Relaxed structures from a DFT study of a Ge dangling bond (backed by three Ge) near the interface of GeO2 on Ge(001)

They can include metastable forms and reference structures, such as a clean host or a free molecule. Learned potentials proposed many of the starting structures, and made any amorphous part.

A reaction's end (FGe124H5O63), relaxed in r2SCAN:
193
Lattice="11.3532 0 0 0 11.3532 0 0.4811 -0.3806 28.5721" pbc="T T T"
O 5.002 4.837 0.111
H 4.345 9.281 0.061
O 5.786 0.577 0.586
O 3.16 2.83 0.823
O 8.577 8.23 0.789
H 11.14 5.43 1.018
Ge 7.212 1.37 1.313
Ge 2.03 7.438 1.292
Ge 9.761 9.473 1.315
Ge 1.967 1.652 1.438
Ge 4.279 4.031 1.513
Ge 10.178 4.362 1.534
Ge 3.861 9.169 1.488
Ge 7.45 7.113 1.658
Ge 8.601 11.189 2.65
Ge 2.942 5.635 2.749
Ge 0.192 8.397 2.659
Ge 3.049 11.181 2.704
Ge 0.178 2.751 2.755
Ge 5.915 2.791 2.829
Ge 5.732 8.356 2.858
Ge 8.739 5.598 3.029
Ge 10.067 1.264 4.088
Ge 1.519 9.881 4.149
Ge 4.486 1.258 4.154
Ge 1.549 4.198 4.193
Ge 7.184 9.861 4.171
Ge 7.256 4.17 4.317
Ge 4.393 6.908 4.278
Ge 10.214 7.048 4.268
Ge 3.018 2.726 5.531
Ge 8.704 2.689 5.601
Ge 2.956 8.423 5.579
Ge 8.673 8.46 5.569
Ge 0.108 11.256 5.589
Ge 5.809 5.545 5.713
Ge 0.197 5.584 5.684
Ge 5.847 11.257 5.656
Ge 1.565 1.334 6.965
Ge 10.097 4.141 7.029
Ge 7.267 7.028 7.009
Ge 4.396 9.823 7.014
Ge 10.062 9.848 7.044
Ge 7.278 1.31 7.056
Ge 4.39 4.101 7.066
Ge 1.601 7.005 7.074
Ge 2.972 -0.091 8.392
Ge 0.175 2.734 8.434
Ge 8.664 5.584 8.409
Ge 5.834 8.418 8.437
Ge 11.49 8.41 8.447
Ge 8.667 -0.101 8.491
Ge 5.842 2.713 8.463
Ge 3.003 5.563 8.482
Ge 4.386 1.297 9.844
Ge 7.257 4.181 9.837
Ge 1.581 9.837 9.825
Ge 10.111 1.327 9.87
Ge 1.568 4.139 9.891
Ge 4.444 6.988 9.875
Ge 10.064 6.981 9.864
Ge 7.23 9.827 9.895
Ge 8.694 2.794 11.245
Ge 3.01 8.434 11.249
Ge 5.767 -0.117 11.28
Ge 11.532 -0.12 11.252
Ge 3.009 2.717 11.298
Ge 5.843 5.555 11.293
Ge 11.481 5.563 11.28
Ge 8.65 8.391 11.304
Ge 7.19 1.398 12.569
Ge 1.579 7.008 12.626
Ge 1.596 1.259 12.696
Ge 4.415 4.157 12.727
Ge 10.087 4.165 12.749
Ge 7.23 6.961 12.74
Ge 10.119 9.825 12.667
Ge 4.37 9.83 12.758
Ge 8.63 -0.012 13.882
Ge 5.837 2.724 14.137
Ge 11.56 2.69 14.077
Ge 2.959 5.605 14.074
Ge 5.768 8.369 14.148
Ge 11.57 8.395 14.096
Ge 2.944 -0.134 14.237
Ge 8.664 5.588 14.189
Ge 7.337 9.858 15.294
Ge 10.068 1.256 15.381
Ge 1.618 4.126 15.48
Ge 10.183 6.987 15.544
Ge 4.445 1.274 15.593
Ge 7.247 4.131 15.594
Ge 4.265 7.007 15.62
Ge 1.54 9.754 15.715
Ge 9.172 8.951 16.581
Ge 10.895 10.767 16.72
Ge 8.962 2.877 16.815
Ge 5.871 11.038 16.803
Ge 3.307 3.036 16.915
Ge 11.362 5.301 16.868
Ge 5.631 5.444 16.885
O 10.026 4.213 17.231
Ge 2.905 8.347 17.289
O 4.471 4.244 17.52
F 6.742 0.737 17.896
H 0.586 5.626 18.224
O 6.367 6.428 18.178
O 8.403 8.791 18.182
O 10.87 0.152 18.344
O 8.72 2.185 18.413
O 2.5 2.46 18.384
Ge 4.64 9.659 18.407
O 2.071 7.372 18.594
O 3.969 11.068 19.242
O 10.67 7.459 19.381
O 6.774 3.876 19.537
Ge 9.196 8.387 19.683
O 5.49 8.719 19.654
O 1.12 9.696 19.679
Ge 6.356 7.2 19.753
Ge 0.955 7.963 19.826
Ge 8.3 3.038 19.855
Ge 11.104 10.772 19.901
Ge 2.618 2.95 20.058
O 3.866 4.149 20.263
O 9.628 4.092 20.265
O 1.134 3.754 20.477
O 7.949 7.467 20.466
O 9.727 9.846 20.502
Ge 5.53 4.376 20.691
Ge 4.005 0.218 20.905
O 5.653 6.103 20.934
O 11.55 0.698 20.962
O 2.901 1.553 21.062
O 8.081 1.915 21.175
O 5.635 0.664 21.347
Ge 10.983 3.897 21.346
O 1.271 7.564 21.499
O 3.526 10.214 21.883
Ge 6.602 1.898 22.106
O 5.889 3.5 22.163
O 10.944 5.396 22.194
Ge 11.265 1.064 22.645
O 10.705 2.711 22.59
O 5.71 8.405 22.584
Ge 0.463 6.735 22.826
O 10.087 -0.052 23.233
Ge 4.448 9.499 23.176
O 3.406 2.843 23.598
O 10.479 7.576 23.641
O 1.31 0.96 23.692
O 7.007 1.527 23.747
O 7.737 6.434 23.725
Ge 6.147 7.185 23.793
O 1.739 6.268 23.933
H 3.926 3.553 23.994
O 4.705 6.15 23.996
O 3.253 8.638 24.115
O 5.044 10.831 24.142
Ge 6.58 0.101 24.65
Ge 2.113 2.23 24.59
Ge 9.269 6.74 24.63
Ge 3.224 6.956 24.582
O 7.943 10.356 24.63
Ge 9.546 -0.281 24.887
O 0.993 3.535 24.882
O 10.06 5.261 25.137
O 6.058 8.257 25.191
O 10.486 9.782 25.572
H 9.536 0.988 25.713
O 2.824 1.518 26.02
Ge 11.261 4.313 25.989
O 8.76 7.641 26.058
O 6.43 0.678 26.297
O 3.121 6.741 26.317
Ge 7.115 8.025 26.549
O 1.713 10.184 26.479
O 10.398 3.013 26.804
O 0.463 7.727 26.918
Ge 11.538 9.447 26.895
Ge 2.666 0.152 27.078
O 0.899 5.101 27.209
O 6.403 6.613 27.285
Ge 1.752 6.636 27.436
O 6.925 9.463 27.528
O 4.205 10.768 27.471
Ge 5.944 10.94 27.56
O 8.116 4.348 27.652
Ge 9.359 3.228 28.213
Ge 6.951 5.413 28.44
O 10.823 9.92 28.427
O 1.781 0.655 28.502
O 8.611 1.652 28.517

A reaction's end (FGe124H7O63), relaxed in HSE06:
195
Lattice="11.3532 0 0 0 11.3532 0 0.4811 -0.3806 28.5721" pbc="T T T"
O 4.981 4.842 0.144
H 4.301 9.313 0.073
O 5.794 0.543 0.572
O 8.559 8.236 0.816
O 3.132 2.825 0.86
H 11.141 5.431 1.036
Ge 7.188 1.352 1.325
Ge 2.01 7.426 1.289
Ge 9.744 9.475 1.327
Ge 1.949 1.644 1.47
Ge 4.253 4.025 1.532
Ge 10.167 4.364 1.537
Ge 3.833 9.17 1.504
Ge 7.431 7.113 1.661
Ge 0.171 8.387 2.661
Ge 3.024 11.174 2.734
Ge 8.579 11.184 2.665
Ge 0.15 2.746 2.765
Ge 5.887 2.774 2.836
Ge 2.915 5.632 2.759
Ge 5.71 8.349 2.862
Ge 8.716 5.592 3.03
Ge 10.041 1.26 4.097
Ge 4.463 1.251 4.174
Ge 1.521 4.194 4.2
Ge 1.49 9.869 4.159
Ge 7.158 9.854 4.178
Ge 7.23 4.162 4.317
Ge 4.367 6.907 4.282
Ge 10.19 7.042 4.272
Ge 2.99 2.722 5.537
Ge 8.677 2.686 5.604
Ge 2.93 8.418 5.585
Ge 8.647 8.453 5.571
Ge 11.432 11.25 5.596
Ge 5.782 5.54 5.712
Ge 0.17 5.578 5.691
Ge 5.826 11.247 5.668
Ge 1.536 1.33 6.969
Ge 10.067 4.135 7.033
Ge 7.239 7.023 7.009
Ge 4.367 9.817 7.021
Ge 10.031 9.843 7.047
Ge 7.255 1.305 7.061
Ge 4.361 4.1 7.066
Ge 1.575 7.001 7.076
Ge 2.94 -0.096 8.396
Ge 0.145 2.729 8.439
Ge 8.633 5.579 8.41
Ge 5.807 8.414 8.44
Ge 11.461 8.406 8.444
Ge 8.646 -0.101 8.497
Ge 5.808 2.704 8.457
Ge 2.975 5.56 8.484
Ge 4.347 1.302 9.845
Ge 7.223 4.165 9.827
Ge 1.55 9.829 9.827
Ge 10.095 1.318 9.885
Ge 1.535 4.141 9.891
Ge 4.415 6.984 9.878
Ge 10.035 6.98 9.857
Ge 7.2 9.833 9.89
Ge 8.664 2.788 11.237
Ge 5.733 -0.109 11.272
Ge 11.518 -0.132 11.274
Ge 2.963 2.716 11.303
Ge 5.805 5.53 11.279
Ge 11.452 5.569 11.278
Ge 2.978 8.433 11.252
Ge 8.626 8.399 11.288
Ge 7.158 1.401 12.564
Ge 1.547 7.008 12.637
Ge 1.58 1.252 12.727
Ge 4.362 4.156 12.729
Ge 10.057 4.162 12.733
Ge 7.199 6.955 12.685
Ge 4.336 9.845 12.748
Ge 10.092 9.814 12.679
Ge 8.573 -0.039 13.875
Ge 5.799 2.731 14.124
Ge 11.501 2.677 14.08
Ge 2.905 5.595 14.094
Ge 8.649 5.622 14.141
Ge 5.731 8.343 14.075
Ge 11.55 8.396 14.123
Ge 2.966 -0.108 14.279
Ge 7.275 9.793 15.241
Ge 9.98 1.255 15.381
Ge 1.575 4.079 15.493
Ge 7.181 4.216 15.519
Ge 10.161 6.963 15.559
Ge 4.22 7.061 15.578
Ge 4.517 1.261 15.66
Ge 1.513 9.795 15.724
Ge 9.138 8.948 16.545
Ge 8.827 2.92 16.747
Ge 10.843 10.79 16.727
Ge 6.016 11.047 16.839
Ge 3.308 3.025 16.915
Ge 11.298 5.234 16.887
Ge 5.579 5.526 16.854
O 9.98 4.12 17.275
Ge 2.914 8.415 17.265
O 4.388 4.34 17.398
H 7.085 0.393 17.669
H 0.516 5.575 18.244
O 6.265 6.451 18.206
O 8.385 8.851 18.156
O 8.189 2.325 18.331
O 10.766 0.177 18.358
O 2.507 2.54 18.416
Ge 4.681 9.716 18.389
H 6.615 2.135 18.494
O 2.053 7.402 18.517
F 5.696 2.083 18.766
O 10.637 7.493 19.29
O 3.954 11.056 19.272
Ge 9.18 8.422 19.642
O 5.503 8.762 19.635
O 1.085 9.697 19.575
Ge 0.923 7.97 19.739
O 7.134 4.318 19.831
Ge 6.336 7.239 19.769
Ge 8.411 3.13 19.89
Ge 11.106 10.783 19.891
O 10.012 3.741 20.035
Ge 2.803 3.013 20.066
O 4.081 4.182 20.139
O 7.95 7.494 20.427
O 9.738 9.851 20.489
O 1.411 3.861 20.669
Ge 5.654 4.484 20.774
Ge 4.086 0.23 20.913
O 11.653 0.639 20.985
O 5.631 6.214 21.015
O 3.081 1.632 21.078
O 8.104 1.976 21.155
Ge 11.169 3.846 21.335
O 5.723 0.594 21.405
O 1.18 7.579 21.419
O 3.54 10.278 21.923
Ge 6.636 1.897 22.103
O 10.895 5.377 22.076
O 5.89 3.476 22.173
O 10.822 2.686 22.574
O 5.691 8.449 22.601
Ge 11.365 1.036 22.659
Ge 0.399 6.722 22.741
Ge 4.438 9.534 23.207
O 10.179 -0.06 23.25
O 10.413 7.524 23.574
O 1.401 0.979 23.707
O 7.039 1.537 23.744
O 3.446 2.911 23.707
O 7.681 6.409 23.693
O 1.697 6.296 23.83
Ge 6.101 7.182 23.757
O 4.652 6.163 23.947
H 3.941 3.622 24.122
O 3.24 8.649 24.116
O 5.063 10.833 24.191
Ge 3.168 6.958 24.527
Ge 6.603 0.119 24.649
Ge 2.136 2.261 24.64
Ge 9.216 6.704 24.585
O 7.962 10.38 24.589
Ge 9.567 -0.289 24.876
O 0.975 3.528 24.912
O 10.034 5.242 25.096
O 6.03 8.214 25.176
O 10.458 9.77 25.607
H 9.556 0.988 25.692
Ge 11.216 4.307 25.985
O 8.715 7.601 26.01
O 2.795 1.557 26.09
O 6.465 0.664 26.303
O 3.047 6.692 26.251
Ge 7.084 7.994 26.527
O 1.679 10.231 26.478
O 10.352 3.018 26.803
Ge 11.53 9.465 26.917
O 0.474 7.757 26.957
Ge 2.662 0.16 27.102
O 0.821 5.122 27.207
O 6.387 6.597 27.291
Ge 1.729 6.622 27.423
O 4.207 10.775 27.442
O 6.891 9.436 27.49
Ge 5.944 10.926 27.546
O 8.083 4.328 27.687
Ge 9.338 3.221 28.225
O 10.817 9.921 28.449
O 1.792 0.616 28.542
Ge 6.925 5.406 28.45
O 8.612 1.65 28.563

A reaction's end (FGe124H7O63), relaxed in HSE06:
195
Lattice="11.3532 0 0 0 11.3532 0 0.4811 -0.3806 28.5721" pbc="T T T"
O 4.98 4.853 0.138
H 4.304 9.288 0.071
O 5.784 0.544 0.596
O 8.564 8.229 0.815
O 3.142 2.822 0.853
H 11.138 5.42 1.025
Ge 7.193 1.349 1.328
Ge 2.009 7.423 1.301
Ge 9.749 9.466 1.332
Ge 1.95 1.644 1.451
Ge 4.259 4.025 1.523
Ge 10.168 4.356 1.539
Ge 3.835 9.159 1.504
Ge 7.435 7.105 1.659
Ge 0.173 8.382 2.669
Ge 3.024 11.169 2.717
Ge 8.584 11.177 2.664
Ge 0.157 2.738 2.76
Ge 5.893 2.775 2.832
Ge 2.92 5.625 2.758
Ge 5.714 8.341 2.861
Ge 8.719 5.586 3.03
Ge 10.049 1.251 4.094
Ge 4.465 1.245 4.157
Ge 1.528 4.184 4.196
Ge 7.163 9.845 4.174
Ge 1.498 9.865 4.155
Ge 7.237 4.154 4.317
Ge 4.374 6.896 4.281
Ge 10.194 7.033 4.271
Ge 2.997 2.711 5.529
Ge 8.684 2.674 5.602
Ge 2.936 8.409 5.58
Ge 8.652 8.443 5.567
Ge 11.439 11.24 5.593
Ge 5.789 5.529 5.711
Ge 0.176 5.567 5.684
Ge 5.826 11.241 5.654
Ge 1.546 1.319 6.961
Ge 10.077 4.125 7.028
Ge 7.249 7.01 7.004
Ge 4.376 9.808 7.012
Ge 10.038 9.83 7.042
Ge 7.256 1.292 7.052
Ge 4.369 4.083 7.061
Ge 1.581 6.988 7.069
Ge 2.951 -0.106 8.386
Ge 0.155 2.716 8.428
Ge 8.644 5.568 8.405
Ge 5.817 8.402 8.429
Ge 11.467 8.39 8.439
Ge 5.819 2.693 8.456
Ge 2.98 5.543 8.473
Ge 8.642 11.232 8.484
Ge 4.364 1.282 9.841
Ge 7.236 4.158 9.825
Ge 1.559 9.818 9.81
Ge 10.086 1.308 9.855
Ge 1.548 4.12 9.885
Ge 4.425 6.969 9.857
Ge 10.044 6.964 9.859
Ge 7.21 9.806 9.891
Ge 11.503 -0.143 11.231
Ge 8.673 2.772 11.231
Ge 2.991 8.414 11.226
Ge 5.747 -0.136 11.27
Ge 2.986 2.7 11.296
Ge 5.819 5.532 11.271
Ge 11.46 5.542 11.271
Ge 8.631 8.373 11.302
Ge 7.172 1.376 12.557
Ge 1.565 6.988 12.604
Ge 1.557 1.236 12.674
Ge 4.398 4.144 12.717
Ge 10.065 4.139 12.734
Ge 7.208 6.928 12.717
Ge 4.346 9.808 12.737
Ge 10.103 9.81 12.664
Ge 8.612 -0.028 13.881
Ge 5.821 2.705 14.117
Ge 11.528 2.663 14.069
Ge 2.94 5.595 14.062
Ge 5.744 8.335 14.112
Ge 11.562 8.374 14.075
Ge 2.898 -0.165 14.198
Ge 8.637 5.554 14.168
Ge 7.311 9.814 15.257
Ge 10.035 1.246 15.396
Ge 4.388 1.257 15.526
Ge 1.594 4.106 15.453
Ge 10.165 6.959 15.496
Ge 7.235 4.097 15.589
Ge 4.253 7.001 15.604
Ge 1.525 9.728 15.701
Ge 9.164 8.92 16.537
Ge 10.876 10.739 16.699
Ge 5.85 11.055 16.711
Ge 11.34 5.285 16.833
Ge 8.937 2.86 16.857
Ge 3.289 3.017 16.877
Ge 5.616 5.424 16.851
O 10.009 4.204 17.209
Ge 2.932 8.366 17.281
F 6.812 0.912 17.537
O 4.462 4.215 17.462
O 6.36 6.402 18.138
H 0.597 5.639 18.167
O 8.458 8.729 18.153
O 10.834 0.075 18.341
O 2.517 2.435 18.356
Ge 4.674 9.713 18.403
O 8.717 2.219 18.479
O 2.114 7.362 18.566
O 4.037 -0.253 19.282
O 10.709 7.399 19.357
H 7.537 11.081 19.436
O 6.758 3.905 19.571
O 5.52 8.712 19.59
O 1.143 9.648 19.629
Ge 6.365 7.192 19.696
Ge 9.234 8.318 19.653
Ge 0.985 7.921 19.796
Ge 8.284 3.088 19.903
Ge 11.128 10.708 19.889
Ge 2.608 2.952 20.018
H 7.237 10.747 20.027
O 3.852 4.148 20.23
O 9.613 4.135 20.305
O 1.106 3.735 20.395
O 7.96 7.421 20.411
O 9.794 9.743 20.502
Ge 5.495 4.416 20.69
Ge 4.009 0.257 20.938
O 5.61 6.142 20.879
O 11.598 0.609 20.959
O 2.89 1.579 21.045
O 8.043 2.006 21.247
Ge 10.999 3.892 21.328
O 5.598 0.759 21.433
O 1.268 7.544 21.476
O 3.551 10.249 21.912
Ge 6.566 1.994 22.171
O 5.849 3.588 22.184
O 11.022 5.346 22.237
O 10.741 2.663 22.523
Ge 11.318 1.032 22.623
O 5.71 8.427 22.6
Ge 0.481 6.734 22.821
O 10.157 -0.076 23.243
Ge 4.466 9.527 23.203
O 3.41 2.886 23.648
O 10.483 7.545 23.631
O 1.355 0.978 23.674
O 7.736 6.446 23.714
O 6.951 1.623 23.812
Ge 6.151 7.2 23.79
O 1.761 6.309 23.928
H 3.913 3.603 24.046
O 4.71 6.178 24.005
O 3.283 8.662 24.144
O 5.073 10.847 24.165
Ge 2.114 2.243 24.606
Ge 9.265 6.729 24.621
Ge 3.236 6.98 24.596
O 7.952 10.441 24.602
Ge 6.583 0.162 24.676
Ge 9.569 -0.257 24.881
O 0.962 3.512 24.901
O 10.041 5.256 25.153
O 6.078 8.258 25.188
O 10.44 9.796 25.629
H 9.588 1.03 25.679
O 2.806 1.527 26.038
Ge 11.24 4.306 25.999
O 8.749 7.629 26.041
O 6.433 0.675 26.337
O 3.109 6.745 26.323
O 1.679 10.221 26.473
Ge 7.115 8.013 26.55
O 10.376 3.02 26.822
O 0.48 7.75 26.943
Ge 11.529 9.46 26.916
Ge 2.659 0.157 27.084
O 0.88 5.114 27.198
O 6.412 6.6 27.279
Ge 1.745 6.634 27.44
O 6.901 9.445 27.523
O 4.195 10.767 27.461
Ge 5.931 10.922 27.573
O 8.083 4.313 27.688
Ge 9.34 3.212 28.23
Ge 6.932 5.403 28.443
O 1.786 0.647 28.512
O 10.839 9.908 28.46
O 8.614 1.638 28.559

A reaction's end (FGe124H5O63), relaxed in HSE06:
193
Lattice="11.3532 0 0 0 11.3532 0 0.4811 -0.3806 28.5721" pbc="T T T"
O 4.998 4.858 0.146
H 4.319 9.306 0.076
O 5.802 0.561 0.579
O 8.577 8.243 0.822
O 3.154 2.836 0.859
H 11.154 5.436 1.035
Ge 7.205 1.359 1.327
Ge 2.025 7.433 1.305
Ge 9.763 9.479 1.337
Ge 1.964 1.656 1.456
Ge 4.274 4.036 1.532
Ge 10.182 4.37 1.544
Ge 3.85 9.173 1.508
Ge 7.45 7.119 1.665
Ge 0.188 8.394 2.673
Ge 3.039 11.182 2.724
Ge 8.596 11.19 2.668
Ge 0.172 2.752 2.766
Ge 5.907 2.784 2.838
Ge 2.936 5.638 2.765
Ge 5.728 8.355 2.867
Ge 8.734 5.599 3.036
Ge 10.062 1.266 4.098
Ge 4.479 1.258 4.167
Ge 1.542 4.199 4.203
Ge 1.511 9.879 4.16
Ge 7.177 9.86 4.181
Ge 7.251 4.167 4.321
Ge 4.388 6.911 4.288
Ge 10.209 7.048 4.278
Ge 3.012 2.727 5.537
Ge 8.7 2.69 5.607
Ge 2.951 8.424 5.586
Ge 8.668 8.459 5.574
Ge 0.101 11.255 5.598
Ge 5.804 5.544 5.717
Ge 0.192 5.584 5.692
Ge 5.842 11.257 5.665
Ge 1.559 1.335 6.968
Ge 10.091 4.141 7.034
Ge 7.263 7.027 7.011
Ge 4.39 9.823 7.019
Ge 10.054 9.848 7.049
Ge 7.274 1.311 7.061
Ge 4.385 4.101 7.07
Ge 1.597 7.006 7.078
Ge 2.966 -0.089 8.393
Ge 0.17 2.734 8.435
Ge 8.659 5.586 8.411
Ge 5.831 8.418 8.437
Ge 11.484 8.41 8.448
Ge 8.662 -0.101 8.495
Ge 5.837 2.713 8.464
Ge 2.998 5.562 8.483
Ge 4.381 1.298 9.844
Ge 7.251 4.182 9.836
Ge 1.575 9.838 9.823
Ge 10.107 1.328 9.87
Ge 1.563 4.139 9.89
Ge 4.441 6.988 9.872
Ge 10.059 6.983 9.864
Ge 7.225 9.826 9.895
Ge 11.526 -0.12 11.25
Ge 8.69 2.795 11.24
Ge 3.007 8.436 11.242
Ge 5.762 -0.117 11.277
Ge 3.004 2.718 11.296
Ge 5.837 5.555 11.288
Ge 11.477 5.564 11.276
Ge 8.645 8.394 11.303
Ge 7.186 1.399 12.561
Ge 1.577 7.009 12.616
Ge 1.593 1.257 12.692
Ge 4.409 4.158 12.722
Ge 10.084 4.165 12.742
Ge 7.224 6.961 12.731
Ge 10.113 9.828 12.666
Ge 4.365 9.831 12.753
Ge 8.624 -0.008 13.88
Ge 5.832 2.723 14.124
Ge 11.556 2.69 14.069
Ge 2.954 5.609 14.067
Ge 5.763 8.367 14.137
Ge 11.57 8.399 14.083
Ge 2.941 -0.135 14.23
Ge 8.66 5.59 14.175
Ge 7.326 9.859 15.283
Ge 10.061 1.265 15.376
Ge 1.612 4.126 15.47
Ge 10.181 6.992 15.52
Ge 4.441 1.276 15.58
Ge 7.241 4.133 15.575
Ge 4.261 7.013 15.61
Ge 1.533 9.755 15.703
Ge 9.173 8.955 16.556
Ge 10.891 10.773 16.708
Ge 8.953 2.89 16.805
Ge 11.353 5.308 16.849
Ge 5.86 11.038 16.795
Ge 3.304 3.035 16.898
Ge 5.627 5.443 16.865
O 10.009 4.233 17.191
Ge 2.897 8.35 17.274
O 4.473 4.238 17.479
F 6.744 0.719 17.886
H 0.583 5.631 18.203
O 6.371 6.407 18.159
O 8.423 8.777 18.156
O 10.881 0.132 18.338
O 8.707 2.208 18.401
O 2.518 2.455 18.37
Ge 4.628 9.662 18.399
O 2.061 7.369 18.564
O 3.975 11.054 19.262
O 10.666 7.448 19.37
O 6.786 3.889 19.549
O 5.495 8.701 19.605
Ge 6.357 7.191 19.722
Ge 9.198 8.377 19.66
O 1.113 9.666 19.66
Ge 0.95 7.941 19.804
Ge 8.303 3.045 19.851
Ge 11.114 10.752 19.89
Ge 2.629 2.945 20.04
O 3.879 4.138 20.235
O 9.644 4.074 20.265
O 7.946 7.465 20.432
O 1.139 3.73 20.456
O 9.732 9.833 20.471
Ge 5.53 4.383 20.682
Ge 4.018 0.219 20.914
O 5.645 6.107 20.901
O 11.594 0.643 20.97
O 2.93 1.564 21.051
O 8.071 1.929 21.169
Ge 10.999 3.876 21.336
O 5.638 0.68 21.356
O 1.25 7.538 21.473
O 3.549 10.228 21.906
Ge 6.602 1.913 22.106
O 5.886 3.509 22.148
O 10.982 5.353 22.211
Ge 11.312 1.041 22.64
O 10.726 2.671 22.554
O 5.704 8.396 22.593
Ge 0.463 6.722 22.815
Ge 4.463 9.502 23.191
O 10.162 -0.084 23.252
O 3.416 2.891 23.645
O 10.472 7.54 23.628
O 1.355 0.987 23.683
O 6.996 1.551 23.747
O 7.73 6.423 23.72
Ge 6.143 7.174 23.788
O 1.748 6.293 23.916
H 3.931 3.597 24.047
O 4.701 6.153 24.003
O 3.278 8.641 24.135
O 5.081 10.823 24.146
Ge 2.123 2.25 24.608
Ge 9.259 6.721 24.62
Ge 3.225 6.96 24.586
O 7.964 10.395 24.613
Ge 6.598 0.125 24.652
Ge 9.573 -0.28 24.887
O 0.976 3.523 24.906
O 10.049 5.255 25.153
O 6.069 8.239 25.182
O 10.462 9.784 25.63
H 9.573 1.006 25.688
O 2.816 1.536 26.04
Ge 11.247 4.31 26.002
O 8.745 7.625 26.038
O 6.442 0.672 26.302
O 3.105 6.729 26.314
Ge 7.112 8.014 26.543
O 1.694 10.226 26.483
O 10.385 3.022 26.824
Ge 11.545 9.463 26.925
O 0.492 7.754 26.962
Ge 2.67 0.168 27.089
O 0.878 5.117 27.21
O 6.413 6.609 27.291
Ge 1.754 6.631 27.447
O 6.904 9.452 27.508
O 4.209 10.782 27.46
Ge 5.946 10.936 27.557
O 8.1 4.33 27.693
Ge 9.355 3.225 28.234
O 1.8 0.658 28.518
Ge 6.946 5.415 28.451
O 10.849 9.922 28.464
O 8.628 1.653 28.563
